Relaxed structures: Cu2ZnIn2Se5

In Cu2ZnIn2Se5, every In atom was replaced by Al, Ga or Y. Each began in the structure of Cu2ZnIn2Se5, and the atoms and the lattice relaxed within its symmetry.

Cu2ZnIn2Se5 (Cm), relaxed in optPBE-vdW (VASP):
{"group": "Cm", "cell": {"a": 21.656, "b": 4.178, "c": 5.861, "beta": 105.7}, "sites": [["Cu", "2a", 0.1945, 0, 0.1837], ["Cu", "2a", 0.4948, 0.5, 0.9907], ["In", "2a", 0.0921, 0.5, 0.5787], ["In", "2a", 0.2973, 0.5, 0.7727], ["Se", "2a", 0.0949, 0, 0.8637], ["Se", "2a", 0.1949, 0.5, 0.4041], ["Se", "2a", 0.2951, 0, 0.0571], ["Se", "2a", 0.4031, 0.5, 0.6293], ["Se", "2a", 0.4915, 0, 0.2052], ["Zn", "2a", 0.4008, 0, 0.3843]]}

Cu2ZnIn2Se5 (Cm), relaxed in r2SCANh (our DFT code):
{"group": "Cm", "cell": {"a": 21.246, "b": 4.099, "c": 5.759, "beta": 105.72}, "sites": [["Cu", "2a", 0.1949, 0, 0.1844], ["Cu", "2a", 0.4949, 0.5, 0.9897], ["In", "2a", 0.0919, 0.5, 0.5786], ["In", "2a", 0.2971, 0.5, 0.7728], ["Se", "2a", 0.0952, 0, 0.8605], ["Se", "2a", 0.1948, 0.5, 0.408], ["Se", "2a", 0.2956, 0, 0.055], ["Se", "2a", 0.402, 0.5, 0.6278], ["Se", "2a", 0.4917, 0, 0.2079], ["Zn", "2a", 0.4009, 0, 0.3847]]}

Cu2ZnAl2Se5 (Cm), relaxed in PBEsol (our DFT code):
{"group": "Cm", "cell": {"a": 20.393, "b": 3.931, "c": 5.578, "beta": 105.84}, "sites": [["Al", "2a", 0.0944, 0.5, 0.6084], ["Al", "2a", 0.294, 0.5, 0.8186], ["Cu", "2a", 0.1952, 0, 0.2099], ["Cu", "2a", 0.4965, 0.5, 0.0024], ["Se", "2a", 0.0953, 0, 0.3534], ["Se", "2a", 0.1944, 0.5, 0.9661], ["Se", "2a", 0.295, 0, 0.5587], ["Se", "2a", 0.3964, 0.5, 0.1513], ["Se", "2a", 0.4977, 0, 0.7678], ["Zn", "2a", 0.4001, 0, 0.4121]]}

Cu2ZnAl2Se5 (Cm), relaxed in optPBE-vdW (VASP):
{"group": "Cm", "cell": {"a": 20.799, "b": 3.999, "c": 5.725, "beta": 105.97}, "sites": [["Al", "2a", 0.0948, 0.5, 0.6089], ["Al", "2a", 0.2938, 0.5, 0.8184], ["Cu", "2a", 0.195, 0, 0.2107], ["Cu", "2a", 0.4964, 0.5, 0.002], ["Se", "2a", 0.0952, 0, 0.359], ["Se", "2a", 0.1946, 0.5, 0.9603], ["Se", "2a", 0.2953, 0, 0.5645], ["Se", "2a", 0.3948, 0.5, 0.1486], ["Se", "2a", 0.4988, 0, 0.7642], ["Zn", "2a", 0.4003, 0, 0.4123]]}

Cu2ZnAl2Se5 (Cm), relaxed in r2SCANh (our DFT code):
{"group": "Cm", "cell": {"a": 20.48, "b": 3.935, "c": 5.636, "beta": 105.97}, "sites": [["Al", "2a", 0.206, 0, 0.182], ["Al", "2a", 0.4054, 0, 0.3914], ["Cu", "2a", 0.0037, 0, 0.9969], ["Cu", "2a", 0.3049, 0.5, 0.7898], ["Se", "2a", 0.0015, 0.5, 0.2368], ["Se", "2a", 0.1054, 0, 0.8497], ["Se", "2a", 0.2043, 0.5, 0.4357], ["Se", "2a", 0.3054, 0, 0.0408], ["Se", "2a", 0.4046, 0.5, 0.6406], ["Zn", "2a", 0.0997, 0.5, 0.5876]]}

Cu2ZnGa2Se5 (Cm), relaxed in optPBE-vdW (VASP):
{"group": "Cm", "cell": {"a": 20.931, "b": 4.035, "c": 5.734, "beta": 105.86}, "sites": [["Cu", "2a", 0.0038, 0, 0.9988], ["Cu", "2a", 0.3051, 0.5, 0.7908], ["Ga", "2a", 0.2057, 0, 0.1802], ["Ga", "2a", 0.4053, 0, 0.3917], ["Se", "2a", 0.0025, 0.5, 0.2327], ["Se", "2a", 0.1031, 0, 0.8462], ["Se", "2a", 0.2051, 0.5, 0.443], ["Se", "2a", 0.3052, 0, 0.0317], ["Se", "2a", 0.4049, 0.5, 0.6496], ["Zn", "2a", 0.1002, 0.5, 0.5867]]}

Cu2ZnGa2Se5 (Cm), relaxed in r2SCANh (our DFT code):
{"group": "Cm", "cell": {"a": 20.52, "b": 3.944, "c": 5.645, "beta": 105.95}, "sites": [["Cu", "2a", 0.1951, 0, 0.2097], ["Cu", "2a", 0.4963, 0.5, 0.0032], ["Ga", "2a", 0.0945, 0.5, 0.6083], ["Ga", "2a", 0.2941, 0.5, 0.8194], ["Se", "2a", 0.0954, 0, 0.3539], ["Se", "2a", 0.1947, 0.5, 0.9642], ["Se", "2a", 0.2953, 0, 0.5598], ["Se", "2a", 0.3958, 0.5, 0.1526], ["Se", "2a", 0.4978, 0, 0.7648], ["Zn", "2a", 0.3999, 0, 0.413]]}

Cu2ZnY2Se5 (Cm), relaxed in PBEsol (our DFT code):
{"group": "Cm", "cell": {"a": 19.799, "b": 4.167, "c": 5.859, "beta": 101.76}, "sites": [["Cu", "2a", 0.1941, 0, 0.1334], ["Cu", "2a", 0.4942, 0.5, 0.023], ["Se", "2a", 0.0955, 0, 0.3254], ["Se", "2a", 0.2105, 0.5, 0.9569], ["Se", "2a", 0.2746, 0, 0.5191], ["Se", "2a", 0.4034, 0.5, 0.2433], ["Se", "2a", 0.4717, 0, 0.8086], ["Y", "2a", 0.0924, 0.5, 0.6268], ["Y", "2a", 0.3347, 0.5, 0.7846], ["Zn", "2a", 0.388, 0, 0.4277]]}

Cu2ZnY2Se5 (Cm), relaxed in r2SCANh (our DFT code) (doubtful: it relaxed to a cell whose proportions differ from the given one's by over 8%):
{"group": "Cm", "cell": {"a": 21.74, "b": 4.257, "c": 5.8, "beta": 105.06}, "sites": [["Cu", "2a", 0.1942, 0, 0.1814], ["Cu", "2a", 0.4947, 0.5, 0.0051], ["Se", "2a", 0.0968, 0, 0.3203], ["Se", "2a", 0.1958, 0.5, 0.976], ["Se", "2a", 0.2938, 0, 0.5179], ["Se", "2a", 0.4062, 0.5, 0.206], ["Se", "2a", 0.4856, 0, 0.792], ["Y", "2a", 0.0881, 0.5, 0.6025], ["Y", "2a", 0.3027, 0.5, 0.8197], ["Zn", "2a", 0.4011, 0, 0.428]]}

Cu2ZnY2Se5 (Cm), held on the lattice of Cu2ZnIn2Se5, relaxed in r2SCAN (our DFT code):
{"group": "Cm", "cell": {"a": 21.276, "b": 4.104, "c": 5.763, "beta": 105.72}, "sites": [["Cu", "2a", 0.0036, 0, 0.9395], ["Cu", "2a", 0.2015, 0, 0.2781], ["Se", "2a", 0.1126, 0, 0.9025], ["Se", "2a", 0.1842, 0.5, 0.4571], ["Se", "2a", 0.2888, 0, 0.0665], ["Se", "2a", 0.4108, 0.5, 0.5803], ["Se", "2a", 0.488, 0, 0.1413], ["Y", "2a", 0.0674, 0.5, 0.6083], ["Y", "2a", 0.3023, 0.5, 0.7689], ["Zn", "2a", 0.3998, 0, 0.3268]]}

Cu2ZnY2Se5 (Cm), held on the lattice of Cu2ZnIn2Se5, relaxed in PBEsol (our DFT code):
{"group": "Cm", "cell": {"a": 21.136, "b": 4.078, "c": 5.721, "beta": 105.68}, "sites": [["Cu", "2a", 0.2979, 0.5, 0.8878], ["Cu", "2a", 0.493, 0.5, 0.9283], ["Se", "2a", 0.0083, 0.5, 0.1536], ["Se", "2a", 0.0853, 0, 0.7456], ["Se", "2a", 0.2127, 0.5, 0.487], ["Se", "2a", 0.3196, 0, 0.1051], ["Se", "2a", 0.3835, 0.5, 0.6708], ["Y", "2a", 0.1987, 0, 0.153], ["Y", "2a", 0.4415, 0, 0.51], ["Zn", "2a", 0.1003, 0.5, 0.5099]]}

Cu2ZnY2Se5 (Cm), held on the lattice of Cu2ZnIn2Se5, relaxed in optPBE-vdW (VASP):
{"group": "Cm", "cell": {"a": 21.656, "b": 4.178, "c": 5.86, "beta": 105.7}, "sites": [["Cu", "2a", 0.0012, 0, 0.9476], ["Cu", "2a", 0.2008, 0, 0.2611], ["Se", "2a", 0.1087, 0, 0.8932], ["Se", "2a", 0.1873, 0.5, 0.4461], ["Se", "2a", 0.2899, 0, 0.0638], ["Se", "2a", 0.4073, 0.5, 0.5914], ["Se", "2a", 0.4872, 0, 0.1538], ["Y", "2a", 0.075, 0.5, 0.5939], ["Y", "2a", 0.3016, 0.5, 0.775], ["Zn", "2a", 0.4001, 0, 0.3435]]}

Cu2ZnY2Se5 (Cm), held on the lattice of Cu2ZnIn2Se5, relaxed in r2SCANh (our DFT code):
{"group": "Cm", "cell": {"a": 21.246, "b": 4.099, "c": 5.759, "beta": 105.71}, "sites": [["Cu", "2a", 0.0019, 0, 0.9442], ["Cu", "2a", 0.2006, 0, 0.2684], ["Se", "2a", 0.1103, 0, 0.8991], ["Se", "2a", 0.1868, 0.5, 0.4538], ["Se", "2a", 0.289, 0, 0.0671], ["Se", "2a", 0.4096, 0.5, 0.5829], ["Se", "2a", 0.4864, 0, 0.1453], ["Y", "2a", 0.0717, 0.5, 0.5984], ["Y", "2a", 0.3034, 0.5, 0.7753], ["Zn", "2a", 0.3994, 0, 0.3349]]}
